Relaxed point defects in TmSbO4 (P-1)

Each is one defect in a periodic cell, named by the atoms that it adds and removes. Nearby atoms may have rearranged, and its site needn't be the most stable one. Unless it was free, the lattice is the bulk crystal's, which may come from another functional.

One interstitial Sb atom (O64Sb17Tm16, charge +3), loosely relaxed in r2SCAN:
97
Lattice="-10.5593 -0.0061 -0.0395 -5.063 -6.3043 7.4191 -4.9715 8.5233 7.4166" pbc="T T T"
O -7.319 -0.286 1.197
O -2.085 -0.291 1.202
O -10.506 1.171 2.371
O -5.233 1.197 2.443
Tm -3.819 -0.465 2.692
Tm -9.051 -0.443 2.687
O -10.652 -2.046 2.814
O -5.391 -2.032 2.846
O -7.77 1.684 2.854
O -2.476 1.702 2.89
O -13.039 -0.646 4.406
O -7.774 -0.63 4.472
O -10.206 3.063 4.502
Tm -6.502 1.524 4.648
O -4.921 3.077 4.555
Tm -11.794 1.526 4.657
Tm -11.524 -2.166 4.789
Tm -6.247 -2.167 4.818
Tm -11.516 5.222 4.842
O -10.338 -0.123 4.885
O -5.052 -0.137 4.9
Tm -6.216 5.223 4.855
O -7.571 3.566 5.008
O -12.811 -3.847 5.106
O -12.834 3.55 5.063
O -7.508 -3.845 5.183
Sb -14.127 -0.53 6.036
O -9.714 -2.326 6.091
O -4.413 -2.314 6.146
Sb -8.876 -0.49 6.113
O -13.541 1.33 6.112
O -8.226 1.357 6.112
Sb -9.077 3.155 6.148
Sb -14.372 -4.191 6.2
Sb -9.09 -4.188 6.22
Sb -14.368 3.161 6.169
O -9.71 5.037 6.153
O -4.392 5.06 6.159
Sb -14.138 6.877 6.177
Sb -8.851 6.801 6.297
O -12.397 -1.261 6.803
O -10.8 -4.981 6.877
O -5.526 -5.01 6.897
O -7.173 -1.276 6.852
O -10.77 2.378 6.89
O -12.442 6.089 6.901
O -7.114 6.112 6.893
O -5.486 2.359 6.959
O -15.127 -0.322 7.789
O -13.462 -3.963 7.917
O -9.717 -0.239 7.869
O -13.455 3.402 7.925
O -8.188 3.446 7.893
O -15.049 7.138 7.895
O -8.217 -3.988 7.955
O -9.737 7.192 7.967
Sb -11.387 -1.045 8.5
O -16.231 4.535 8.531
Sb -6.486 -4.753 8.612
Sb -11.73 -4.744 8.592
O -16.242 -2.93 8.591
O -10.883 -2.919 8.635
Sb -6.382 -1.081 8.609
O -12.255 0.774 8.578
Sb -11.681 2.711 8.595
Sb -6.486 2.705 8.619
O -10.883 4.536 8.591
Sb -11.479 6.423 8.606
Sb -6.226 6.43 8.625
O -7.017 0.796 8.755
O -13.086 -1.494 9.469
Sb -14.132 0.151 9.456
Tm -14.395 4.582 9.719
O -7.824 -1.403 9.809
O -7.712 6.035 9.773
O -12.968 6.094 9.776
Tm -14.429 -3.198 9.942
O -10.261 2.322 9.876
O -15.635 2.495 9.905
Tm -9.086 4.402 9.898
Tm -9.107 -3.113 10.01
O -15.696 -1.013 10.178
Tm -8.838 0.657 10.159
O -10.497 -0.879 10.251
O -7.602 2.824 10.29
O -12.653 3.103 10.303
Tm -14.171 2.096 11.341
O -12.955 0.363 11.941
O -18.108 0.485 11.912
O -15.06 4.065 11.881
O -9.816 4.251 11.943
Tm -17.016 2.663 12.104
Tm -11.283 2.748 12.153
O -10.1 0.947 12.375
O -15.525 1.004 12.609
O -13.304 2.429 13.415
O -18.632 2.466 13.541

One interstitial Sb atom (O64Sb17Tm16, charge +4, atomic moments summing to 0.9 μB), loosely relaxed in r2SCAN:
97
Lattice="-10.5593 -0.0061 -0.0395 -5.063 -6.3043 7.4191 -4.9715 8.5233 7.4166" pbc="T T T"
O -7.315 -0.285 1.182
O -2.069 -0.297 1.194
O -10.504 1.173 2.375
O -5.227 1.199 2.439
Tm -3.808 -0.458 2.683
Tm -9.049 -0.442 2.689
O -10.643 -2.054 2.802
O -5.375 -2.026 2.845
O -7.768 1.661 2.859
O -2.484 1.692 2.888
O -13.055 -0.646 4.413
O -7.783 -0.637 4.479
O -10.231 3.069 4.519
O -4.932 3.099 4.54
Tm -11.804 1.52 4.657
Tm -6.503 1.526 4.653
Tm -11.536 -2.164 4.766
Tm -6.252 -2.164 4.81
Tm -6.219 5.196 4.845
O -10.348 -0.128 4.88
O -5.068 -0.133 4.917
Tm -11.537 5.224 4.863
O -12.844 3.55 5.045
O -7.603 3.564 4.982
O -12.818 -3.838 5.137
O -7.536 -3.853 5.151
Sb -14.137 -0.517 6.043
O -9.732 -2.335 6.08
Sb -8.891 -0.493 6.112
O -13.542 1.338 6.124
O -8.236 1.353 6.112
Sb -14.38 -4.162 6.225
Sb -9.097 -4.185 6.217
O -4.438 -2.291 6.19
Sb -9.085 3.149 6.155
Sb -14.367 3.165 6.157
O -9.719 5.035 6.156
O -4.405 5.056 6.168
Sb -14.155 6.871 6.18
Sb -8.861 6.792 6.288
O -12.406 -1.232 6.812
O -10.799 -4.99 6.866
O -5.54 -4.973 6.899
O -7.193 -1.295 6.859
O -10.779 2.36 6.905
O -5.507 2.364 6.901
O -12.44 6.098 6.9
O -7.111 6.103 6.858
O -15.125 -0.272 7.821
O -13.457 -3.954 7.935
O -8.212 -3.984 7.947
O -9.751 -0.231 7.865
O -13.43 3.438 7.903
O -8.176 3.432 7.895
O -15.05 7.117 7.899
O -9.728 7.2 7.958
Sb -11.407 -1.053 8.503
Sb -6.485 -4.751 8.621
Sb -11.728 -4.747 8.595
O -16.234 -2.911 8.646
O -10.89 -2.921 8.634
Sb -6.391 -1.077 8.606
Sb -11.671 2.74 8.6
Sb -6.463 2.669 8.582
O -16.22 4.493 8.575
O -10.852 4.547 8.597
Sb -11.46 6.431 8.605
Sb -6.222 6.415 8.616
O -12.336 0.797 8.655
O -7.053 0.787 8.73
O -13.104 -1.495 9.481
Sb -14.141 0.142 9.487
O -15.439 2.243 9.69
Tm -14.35 4.602 9.694
O -7.803 -1.399 9.841
O -7.702 6.037 9.769
O -12.946 6.105 9.78
O -10.237 2.327 9.876
Tm -9.045 4.393 9.908
Tm -14.411 -3.219 9.982
Tm -9.104 -3.113 10.004
O -15.681 -0.929 10.201
O -10.506 -0.875 10.242
Tm -8.846 0.642 10.165
O -7.458 2.851 10.296
O -12.635 3.118 10.303
Tm -14.157 2.151 11.369
O -15.1 4.044 11.837
O -13.014 0.334 11.851
O -18.118 0.504 11.924
O -9.805 4.274 11.949
Tm -17.035 2.65 12.2
Tm -11.256 2.766 12.155
O -10.119 0.935 12.373
O -15.522 1.016 12.602
O -13.286 2.411 13.414
O -18.677 2.474 13.564

O in place of one Tm atom (O65Sb16Tm15, charge +1, atomic moments summing to 1.7 μB), loosely relaxed in r2SCAN:
96
Lattice="-10.5593 -0.0061 -0.0395 -5.063 -6.3043 7.4191 -4.9715 8.5233 7.4166" pbc="T T T"
O -2.059 -0.263 1.254
O -7.378 -0.197 1.355
O -10.617 1.086 2.52
O -5.387 1.259 2.482
Tm -9.187 -0.512 2.698
Tm -3.806 -0.413 2.709
O -10.727 -2.056 2.841
O -7.724 2.307 2.843
O -5.416 -1.949 2.864
O -2.584 1.689 2.875
O -7.774 -0.524 4.427
O -13.083 -0.668 4.486
Tm -11.793 1.456 4.539
O -4.864 3.121 4.527
O -10.268 3.08 4.64
Tm -6.456 1.603 4.749
Tm -11.523 -2.202 4.847
Tm -6.25 -2.125 4.847
Tm -11.489 5.27 4.826
O -10.349 -0.163 4.929
Tm -6.176 5.259 4.893
O -12.871 -3.852 4.988
O -5.064 -0.07 4.966
O -12.77 3.544 5.015
O -7.532 -3.827 5.053
O -7.496 3.607 5.19
Sb -14.394 -4.228 6.137
Sb -9.061 -4.222 6.146
O -9.659 -2.317 6.114
O -4.415 -2.319 6.113
Sb -8.844 -0.476 6.131
O -13.492 1.349 6.102
O -8.252 1.398 6.107
Sb -14.303 3.175 6.145
Sb -14.177 -0.495 6.171
O -9.688 5.088 6.171
O -4.336 5.075 6.176
Sb -14.127 6.925 6.174
Sb -8.855 6.918 6.169
Sb -9.046 3.217 6.252
O -10.779 -5.02 6.833
O -7.136 -1.218 6.848
O -5.508 -5.012 6.926
O -12.449 -1.278 6.902
O -10.764 2.405 6.931
O -5.469 2.402 6.903
O -12.391 6.207 6.896
O -7.131 6.162 6.874
O -13.406 -3.975 7.795
O -9.77 -0.152 7.846
O -8.228 -4.01 7.916
O -15.06 -0.253 7.911
O -13.429 3.418 7.903
O -15.066 7.173 7.893
O -9.805 7.236 7.882
O -8.164 3.463 7.973
Sb -11.742 -4.689 8.477
Sb -11.401 -0.962 8.516
Sb -6.434 -4.688 8.645
O -16.264 -2.894 8.613
O -10.898 -2.855 8.563
Sb -6.238 -1.034 8.645
Sb -11.721 2.68 8.644
Sb -6.428 2.68 8.621
O -16.206 4.52 8.613
Sb -6.242 6.431 8.619
Sb -11.496 6.452 8.639
O -7.062 0.828 8.655
O -10.916 4.531 8.704
O -12.382 0.722 8.781
O -7.852 -1.36 9.689
O -13.036 6.048 9.725
O -7.787 6.07 9.716
O -15.531 2.364 9.846
Tm -9.109 -3.056 9.929
O -10.257 2.29 9.866
Tm -14.367 4.382 9.906
O -13.676 -2.924 10.002
O -13.061 -1.746 9.978
Tm -9.058 4.37 9.965
Tm -8.775 0.664 10.138
O -10.493 -0.878 10.25
Tm -14.212 0.703 10.159
O -15.838 -0.695 10.278
O -12.816 2.829 10.296
O -7.524 2.806 10.309
O -18.13 0.438 11.909
O -12.871 0.371 11.881
O -15.164 4.208 11.914
O -9.912 4.191 11.936
Tm -16.792 2.666 12.05
Tm -11.494 2.657 12.07
O -15.374 1.002 12.344
O -10.112 0.975 12.4
O -18.539 2.467 13.491
O -13.249 2.459 13.472

O in place of one Tm atom (O65Sb16Tm15, charge -1), loosely relaxed in r2SCAN:
96
Lattice="-10.5593 -0.0061 -0.0395 -5.063 -6.3043 7.4191 -4.9715 8.5233 7.4166" pbc="T T T"
O -2.077 -0.266 1.27
O -7.345 -0.241 1.277
O -10.522 1.236 2.418
O -5.245 1.248 2.448
Tm -9.102 -0.452 2.712
Tm -3.823 -0.446 2.746
O -10.732 -1.978 2.845
O -5.428 -1.98 2.876
O -7.805 1.795 2.892
O -2.491 1.752 2.892
O -13.073 -0.668 4.492
O -7.81 -0.628 4.481
O -10.108 3.037 4.522
O -4.881 3.126 4.538
Tm -11.768 1.56 4.644
Tm -6.495 1.564 4.667
Tm -11.441 5.27 4.812
Tm -11.508 -2.171 4.869
Tm -6.249 -2.145 4.862
O -10.352 -0.122 4.944
O -5.059 -0.101 4.926
Tm -6.117 5.186 4.878
O -12.835 -3.839 5.04
O -12.787 3.583 5.053
O -7.532 -3.81 5.176
O -7.47 3.574 5.154
Sb -14.382 -4.234 6.135
O -4.393 -2.338 6.077
O -13.522 1.361 6.058
O -8.226 1.364 6.117
O -9.628 5.078 6.131
Sb -9.107 -4.215 6.19
O -9.703 -2.31 6.203
Sb -14.172 -0.496 6.165
Sb -8.873 -0.485 6.178
Sb -14.313 3.184 6.176
Sb -9.042 3.183 6.199
O -4.346 5.09 6.166
Sb -14.118 6.931 6.154
Sb -8.916 6.931 6.228
O -7.13 6.231 6.815
O -5.521 -5.047 6.899
O -10.824 -4.914 6.939
O -12.462 -1.263 6.948
O -7.152 -1.231 6.86
O -5.45 2.409 6.937
O -10.76 2.451 6.905
O -12.432 6.157 6.907
O -15.107 -0.344 7.839
O -8.246 -4.011 7.944
O -13.513 -3.938 7.902
O -9.792 -0.162 7.882
O -13.428 3.463 7.905
O -8.128 3.451 7.932
O -15.067 7.212 7.871
O -9.783 7.229 7.954
O -16.248 -2.937 8.48
O -16.18 4.572 8.542
Sb -11.786 -4.679 8.638
Sb -6.485 -4.727 8.604
Sb -6.243 -1.001 8.62
Sb -11.497 -0.837 8.636
O -12.332 0.879 8.619
Sb -11.712 2.711 8.634
O -10.862 4.564 8.603
Sb -11.511 6.435 8.632
Sb -6.218 6.442 8.608
O -7.014 0.839 8.701
Sb -6.388 2.701 8.661
O -11.078 -2.789 8.796
O -7.864 -1.371 9.615
O -7.771 6.05 9.685
O -13.049 6.076 9.738
O -10.215 2.32 9.838
Tm -14.512 -3.024 9.904
Tm -9.123 -3.03 9.948
Tm -14.361 4.34 9.919
Tm -9.073 4.363 9.923
O -15.602 2.491 9.966
O -12.952 -1.301 10.123
Tm -8.767 0.694 10.117
O -15.825 -1.184 10.243
O -10.394 -0.818 10.294
O -7.58 2.819 10.311
O -12.622 3.139 10.309
O -13.655 -0.143 10.709
O -12.829 0.377 11.818
O -18.125 0.421 11.888
O -9.896 4.202 11.928
Tm -16.742 2.674 11.983
O -15.159 4.262 11.957
Tm -11.48 2.708 12.059
O -10.125 0.988 12.403
O -15.511 0.998 12.576
O -13.275 2.449 13.453
O -18.527 2.477 13.48

O in place of one Tm atom (O65Sb16Tm15, charge -3), loosely relaxed in r2SCAN:
96
Lattice="-10.5593 -0.0061 -0.0395 -5.063 -6.3043 7.4191 -4.9715 8.5233 7.4166" pbc="T T T"
O -7.337 -0.294 1.155
O -2.094 -0.251 1.212
O -5.173 1.207 2.333
O -10.648 0.968 2.472
Tm -9.034 -0.356 2.705
Tm -3.787 -0.414 2.716
O -10.682 -2.01 2.844
O -5.426 -1.952 2.865
O -7.707 1.551 2.883
O -2.526 1.741 2.886
O -10.598 3.421 3.854
O -13.085 -0.682 4.465
O -7.831 -0.665 4.528
Tm -11.685 1.623 4.544
O -9.648 2.505 4.527
O -4.861 3.002 4.503
Tm -6.527 1.542 4.645
Tm -6.296 5.298 4.701
Tm -11.477 5.269 4.776
Tm -11.51 -2.158 4.852
Tm -6.248 -2.145 4.873
O -12.88 -3.837 4.988
O -10.382 -0.155 5.012
O -5.07 -0.097 4.952
O -7.58 -3.814 5.099
O -12.826 3.617 5.073
O -7.32 3.564 5.309
O -9.602 5.044 6.018
O -4.398 -2.311 6.091
Sb -14.142 -0.479 6.145
O -13.484 1.374 6.052
Sb -14.352 3.187 6.132
O -4.446 5.079 6.082
Sb -14.157 6.892 6.122
Sb -14.387 -4.22 6.168
Sb -9.115 -4.207 6.216
O -9.708 -2.326 6.185
Sb -8.89 -0.49 6.215
O -8.171 1.336 6.217
Sb -8.845 6.936 6.194
Sb -8.942 3.185 6.252
O -10.833 -4.969 6.894
O -5.527 -5.017 6.914
O -12.446 -1.261 6.905
O -7.15 -1.234 6.894
O -10.743 2.526 6.868
O -12.423 6.125 6.86
O -7.134 6.168 6.889
O -5.409 2.376 6.986
O -13.437 -3.993 7.822
O -8.191 -3.948 7.927
O -15.043 -0.236 7.866
O -9.847 -0.19 7.91
O -13.435 3.483 7.896
O -15.05 7.164 7.854
O -9.771 7.153 7.895
O -8.132 3.476 8.004
O -16.213 -2.885 8.511
Sb -11.802 -4.696 8.627
Sb -6.186 -1.023 8.642
O -12.339 0.883 8.622
Sb -11.692 2.731 8.59
O -16.18 4.549 8.628
Sb -11.501 6.438 8.605
Sb -6.211 6.468 8.634
Sb -6.416 -4.667 8.663
O -10.953 -2.873 8.67
Sb -11.548 -0.988 8.663
O -7.053 0.852 8.655
Sb -6.382 2.689 8.658
O -10.858 4.562 8.659
O -7.764 -1.386 9.701
O -13.011 6.054 9.736
O -7.753 6.056 9.725
O -10.211 2.327 9.813
Tm -9.11 -3.042 9.93
O -15.482 2.387 9.877
Tm -14.357 4.409 9.932
O -12.87 -1.22 10.009
Tm -9.041 4.376 9.992
Tm -14.071 0.643 10.108
Tm -8.767 0.648 10.085
O -15.864 -0.492 10.243
O -10.283 -0.912 10.265
O -7.485 2.843 10.333
O -12.749 2.911 10.287
O -18.146 0.447 11.876
O -12.841 0.587 11.939
O -15.175 4.228 11.94
O -9.929 4.209 11.948
Tm -16.783 2.678 12.085
Tm -11.535 2.684 12.116
O -15.405 1.014 12.439
O -10.142 1.007 12.366
O -18.577 2.454 13.442
O -13.286 2.501 13.546

O in place of one Tm atom (O65Sb16Tm15, charge +2, atomic moments summing to 0.8 μB), loosely relaxed in r2SCAN:
96
Lattice="-10.5593 -0.0061 -0.0395 -5.063 -6.3043 7.4191 -4.9715 8.5233 7.4166" pbc="T T T"
O -2.021 -0.25 1.297
O -7.363 -0.209 1.343
O -10.616 1.13 2.464
O -5.388 1.268 2.481
Tm -9.139 -0.53 2.687
Tm -3.815 -0.415 2.729
O -10.707 -2.037 2.835
O -5.404 -1.961 2.858
O -2.564 1.716 2.862
O -7.834 2.159 2.895
O -7.761 -0.547 4.427
O -13.079 -0.65 4.49
O -4.863 3.128 4.533
Tm -11.797 1.496 4.574
O -10.203 3.095 4.586
Tm -11.53 -2.19 4.83
Tm -6.236 -2.143 4.844
Tm -6.448 1.595 4.754
Tm -11.479 5.269 4.831
O -10.339 -0.138 4.9
Tm -6.172 5.267 4.894
O -12.871 -3.844 4.987
O -7.544 -3.825 5.044
O -5.054 -0.079 4.953
O -12.77 3.549 5.016
O -7.483 3.602 5.195
Sb -14.39 -4.224 6.139
Sb -9.083 -4.218 6.122
O -9.677 -2.307 6.117
O -4.412 -2.317 6.129
Sb -8.84 -0.475 6.114
O -13.493 1.358 6.103
O -8.242 1.392 6.107
Sb -14.177 -0.489 6.172
Sb -14.307 3.185 6.151
Sb -9.055 3.21 6.24
O -9.682 5.092 6.177
O -4.337 5.081 6.18
Sb -14.119 6.926 6.17
Sb -8.853 6.924 6.169
O -10.785 -5.005 6.833
O -7.125 -1.227 6.849
O -5.529 -4.996 6.916
O -12.449 -1.278 6.898
O -10.778 2.397 6.908
O -5.47 2.402 6.902
O -12.382 6.205 6.889
O -7.119 6.185 6.876
O -13.421 -3.98 7.815
O -9.752 -0.14 7.834
O -8.252 -3.984 7.901
O -15.059 -0.25 7.914
O -13.425 3.421 7.903
O -15.059 7.187 7.886
O -9.792 7.242 7.885
O -8.162 3.468 7.959
Sb -11.75 -4.694 8.48
Sb -11.378 -0.94 8.487
Sb -6.497 -4.669 8.593
O -16.246 -2.901 8.595
O -10.946 -2.846 8.608
Sb -6.244 -1.007 8.642
Sb -11.716 2.679 8.636
Sb -6.431 2.685 8.617
O -16.195 4.519 8.612
Sb -11.481 6.441 8.628
Sb -6.218 6.424 8.615
O -7.067 0.834 8.653
O -10.908 4.525 8.692
O -12.391 0.713 8.779
O -7.852 -1.364 9.681
O -13.027 6.051 9.721
O -7.764 6.081 9.718
O -15.538 2.365 9.846
Tm -9.127 -3.044 9.944
O -10.258 2.291 9.862
Tm -14.354 4.377 9.9
Tm -9.055 4.378 9.961
O -13.756 -3.033 10.115
Tm -8.776 0.675 10.147
O -13.11 -1.906 10.159
O -10.51 -0.868 10.241
Tm -14.215 0.718 10.167
O -15.832 -0.714 10.27
O -12.816 2.821 10.29
O -7.528 2.81 10.303
O -18.118 0.444 11.906
O -12.864 0.378 11.882
O -15.178 4.217 11.9
O -9.91 4.196 11.938
Tm -16.798 2.662 12.044
Tm -11.492 2.655 12.062
O -15.366 1.005 12.336
O -10.1 0.977 12.386
O -18.543 2.473 13.491
O -13.245 2.469 13.489

O in place of one Tm atom (O65Sb16Tm15, charge -2, atomic moments summing to 0.9 μB), loosely relaxed in r2SCAN:
96
Lattice="-10.5593 -0.0061 -0.0395 -5.063 -6.3043 7.4191 -4.9715 8.5233 7.4166" pbc="T T T"
O -7.331 -0.291 1.182
O -2.101 -0.262 1.216
O -5.207 1.212 2.373
O -10.669 0.984 2.501
Tm -9.038 -0.363 2.708
Tm -3.805 -0.424 2.705
O -10.683 -2.003 2.85
O -5.427 -1.97 2.863
O -7.744 1.573 2.909
O -2.559 1.713 2.885
O -10.637 3.392 3.871
O -13.06 -0.652 4.466
O -7.824 -0.672 4.531
Tm -11.793 1.44 4.531
O -9.735 2.586 4.451
O -4.834 3.015 4.499
Tm -6.494 1.537 4.628
Tm -6.287 5.304 4.704
Tm -11.523 5.351 4.799
Tm -11.5 -2.179 4.851
Tm -6.253 -2.161 4.866
O -5.056 -0.114 4.945
O -12.886 -3.826 5
O -10.363 -0.152 5
O -7.596 -3.816 5.1
O -12.753 3.58 5.052
O -7.367 3.562 5.243
O -9.614 5.035 5.99
O -4.413 -2.314 6.114
O -13.495 1.362 6.056
Sb -14.319 3.195 6.12
O -4.407 5.082 6.067
Sb -14.174 6.914 6.134
Sb -14.389 -4.218 6.173
Sb -9.126 -4.209 6.225
O -9.706 -2.321 6.19
Sb -14.149 -0.494 6.154
Sb -8.874 -0.494 6.213
O -8.205 1.361 6.163
Sb -8.842 6.939 6.197
Sb -8.922 3.21 6.29
O -10.704 2.505 6.826
O -10.84 -4.963 6.913
O -5.536 -4.997 6.919
O -12.443 -1.264 6.894
O -7.136 -1.236 6.897
O -12.435 6.145 6.859
O -7.144 6.151 6.897
O -5.404 2.408 6.962
O -13.45 -3.997 7.835
O -8.194 -3.94 7.933
O -15.049 -0.226 7.872
O -9.828 -0.196 7.904
O -13.399 3.483 7.87
O -9.771 7.143 7.898
O -15.068 7.179 7.86
O -8.097 3.496 8.011
Sb -11.821 -4.689 8.646
O -16.229 -2.891 8.6
Sb -6.186 -1.024 8.648
O -12.318 0.885 8.598
O -7.036 0.86 8.644
Sb -11.671 2.73 8.573
O -16.149 4.551 8.635
O -10.846 4.556 8.628
Sb -11.503 6.432 8.605
Sb -6.214 6.456 8.644
Sb -6.432 -4.679 8.662
O -10.953 -2.872 8.675
Sb -11.539 -0.986 8.654
Sb -6.346 2.697 8.661
O -7.754 -1.369 9.724
O -13.015 6.051 9.727
O -7.748 6.051 9.741
O -10.18 2.328 9.771
Tm -9.104 -3.03 9.915
O -15.452 2.37 9.867
O -12.883 -1.234 9.976
Tm -14.332 4.399 9.952
Tm -9.037 4.372 9.998
Tm -14.054 0.632 10.087
Tm -8.762 0.658 10.072
O -10.288 -0.896 10.263
O -15.826 -0.557 10.26
O -12.718 2.908 10.273
O -7.458 2.852 10.33
O -18.16 0.485 11.88
O -12.847 0.584 11.937
O -15.185 4.228 11.949
O -9.931 4.203 11.954
Tm -16.794 2.693 12.102
Tm -11.549 2.69 12.123
O -10.16 1.015 12.384
O -15.417 1.024 12.463
O -18.581 2.464 13.467
O -13.288 2.501 13.561

O in place of one Sb atom (O65Sb15Tm16, charge +1), loosely relaxed in r2SCAN:
96
Lattice="-10.5593 -0.0061 -0.0395 -5.063 -6.3043 7.4191 -4.9715 8.5233 7.4166" pbc="T T T"
O -7.258 -0.321 1.223
O -2.04 -0.235 1.254
O -10.502 1.248 2.47
O -5.208 1.208 2.45
O -5.34 -1.901 2.713
Tm -9.069 -0.443 2.694
O -10.675 -1.955 2.817
Tm -3.695 -0.374 2.804
O -7.762 1.717 2.885
O -2.488 1.754 2.908
O -13.054 -0.585 4.53
O -7.804 -0.622 4.519
O -4.934 3.099 4.567
O -10.209 3.237 4.598
Tm -6.521 1.549 4.702
Tm -11.779 1.569 4.679
Tm -11.517 -2.119 4.797
Tm -6.24 -2.134 4.787
Tm -11.529 5.226 4.884
O -10.346 -0.092 4.955
O -5.065 -0.123 4.957
Tm -6.236 5.247 5.03
O -7.529 -3.883 5.149
O -12.804 -3.807 5.112
O -12.832 3.569 5.052
O -7.629 3.612 5.084
O -9.712 -2.307 6.133
O -13.554 1.38 6.107
O -8.272 1.396 6.145
O -4.31 5.109 6.129
Sb -14.376 -4.178 6.173
Sb -9.14 -4.178 6.175
O -4.441 -2.296 6.166
Sb -14.171 -0.484 6.198
Sb -8.894 -0.472 6.207
Sb -14.366 3.198 6.178
Sb -14.125 6.963 6.171
Sb -9.105 3.205 6.262
O -9.914 5.135 6.438
O -10.746 -5.09 6.927
O -5.504 -4.967 6.918
O -12.458 -1.273 6.898
O -7.163 -1.241 6.901
O -10.798 2.377 6.937
O -5.534 2.456 6.937
O -12.438 6.126 6.863
O -6.854 6.11 6.851
O -9.745 6.081 7.53
O -13.464 -3.971 7.929
O -8.21 -4.023 7.908
O -15.132 -0.187 7.901
O -9.826 -0.241 7.929
O -13.471 3.411 7.928
O -14.957 7.227 7.917
O -8.182 3.484 7.961
Sb -11.733 -4.742 8.624
Sb -6.446 -4.702 8.638
Sb -11.533 -1.022 8.643
O -12.381 0.787 8.632
Sb -11.746 2.622 8.645
Sb -11.536 6.316 8.597
Sb -6.187 6.44 8.572
O -16.213 -2.863 8.673
O -10.925 -2.907 8.653
Sb -6.292 -0.974 8.664
O -7.104 0.858 8.729
Sb -6.451 2.721 8.666
O -16.165 4.511 8.719
O -11.062 4.422 8.875
O -13.096 -1.366 9.737
O -7.82 -1.374 9.773
O -12.991 6.041 9.83
O -7.694 6.121 9.783
O -15.579 2.313 9.89
O -10.278 2.27 9.898
Tm -14.348 4.36 9.936
Tm -9.057 4.473 9.856
Tm -14.382 -3.043 10
Tm -9.131 -3.049 10
Tm -14.174 0.663 9.951
Tm -8.846 0.643 10.2
O -10.49 -0.877 10.335
O -15.758 -0.837 10.296
O -12.851 2.756 10.313
O -7.545 2.924 10.332
O -12.93 0.526 11.896
O -18.007 0.553 11.923
O -15.19 4.241 11.931
O -9.859 4.299 11.906
Tm -16.837 2.744 12.048
Tm -11.376 2.714 11.975
O -15.094 1.097 12.222
O -10.046 1.004 12.327
O -13.839 1.007 12.918
O -13.272 2.419 13.214
O -18.546 2.518 13.497

O in place of one Sb atom (O65Sb15Tm16, charge +3, atomic moments summing to 1.7 μB), loosely relaxed in r2SCAN:
96
Lattice="-10.5593 -0.0061 -0.0395 -5.063 -6.3043 7.4191 -4.9715 8.5233 7.4166" pbc="T T T"
O -7.327 -0.29 1.243
O -2.062 -0.257 1.175
O -10.525 1.246 2.465
O -5.234 1.22 2.472
O -5.366 -1.872 2.653
Tm -9.086 -0.388 2.775
Tm -3.716 -0.345 2.822
O -10.679 -1.943 2.898
O -7.778 1.733 2.895
O -2.498 1.716 2.886
O -13.037 -0.576 4.53
O -7.778 -0.625 4.53
O -4.922 3.127 4.549
O -10.181 3.224 4.583
Tm -6.479 1.534 4.669
Tm -11.782 1.558 4.657
Tm -6.234 -2.145 4.813
Tm -11.57 5.216 4.816
Tm -11.531 -2.122 4.877
O -5.041 -0.135 4.931
Tm -6.171 5.192 4.875
O -10.316 -0.075 4.962
O -12.838 3.563 5.026
O -12.824 -3.816 5.1
O -7.58 3.613 5.093
O -7.544 -3.889 5.157
O -13.546 1.388 6.108
O -8.208 1.356 6.15
O -4.332 5.113 6.133
Sb -14.384 -4.17 6.181
Sb -9.151 -4.184 6.186
O -9.711 -2.311 6.161
O -4.436 -2.286 6.178
Sb -14.164 -0.475 6.196
Sb -8.87 -0.496 6.212
Sb -9.051 3.113 6.213
Sb -14.357 3.201 6.177
Sb -14.149 6.966 6.175
O -9.861 5.112 6.4
O -10.754 -5.103 6.946
O -5.513 -4.972 6.904
O -12.457 -1.271 6.903
O -7.15 -1.27 6.902
O -10.785 2.456 6.927
O -5.519 2.455 6.928
O -6.895 5.988 6.928
O -12.406 6.165 6.876
O -9.696 5.831 7.528
O -13.467 -3.951 7.929
O -8.216 -4.035 7.911
O -15.115 -0.185 7.905
O -9.812 -0.212 7.917
O -13.453 3.449 7.919
O -8.179 3.483 7.927
O -14.989 7.211 7.934
Sb -11.747 -4.72 8.632
Sb -6.45 -4.702 8.618
Sb -11.516 -1.008 8.626
O -12.356 0.806 8.625
Sb -11.742 2.648 8.637
Sb -6.451 2.713 8.642
O -16.213 -2.871 8.663
O -10.917 -2.896 8.653
Sb -6.274 -0.981 8.651
O -7.087 0.851 8.713
O -16.198 4.553 8.655
Sb -11.67 6.364 8.672
Sb -6.152 6.486 8.712
O -11.067 4.493 8.869
O -7.782 -1.363 9.796
O -13.044 -1.345 9.776
O -7.723 6.138 9.78
Tm -14.156 0.665 9.941
O -15.574 2.337 9.868
O -10.265 2.322 9.889
Tm -9.048 4.453 9.873
O -13.072 6.05 9.901
Tm -14.376 -3.019 9.969
Tm -9.104 -3.046 9.976
Tm -14.372 4.328 9.955
Tm -8.822 0.668 10.161
O -10.437 -0.865 10.299
O -15.729 -0.848 10.283
O -12.841 2.768 10.304
O -7.539 2.91 10.313
O -18.048 0.543 11.93
O -12.958 0.484 11.946
O -15.208 4.235 11.947
O -9.872 4.33 11.903
Tm -11.376 2.742 11.974
Tm -16.852 2.743 12.06
O -15.122 1.077 12.242
O -10.121 0.986 12.378
O -13.866 1.018 12.931
O -13.288 2.409 13.189
O -18.575 2.515 13.497
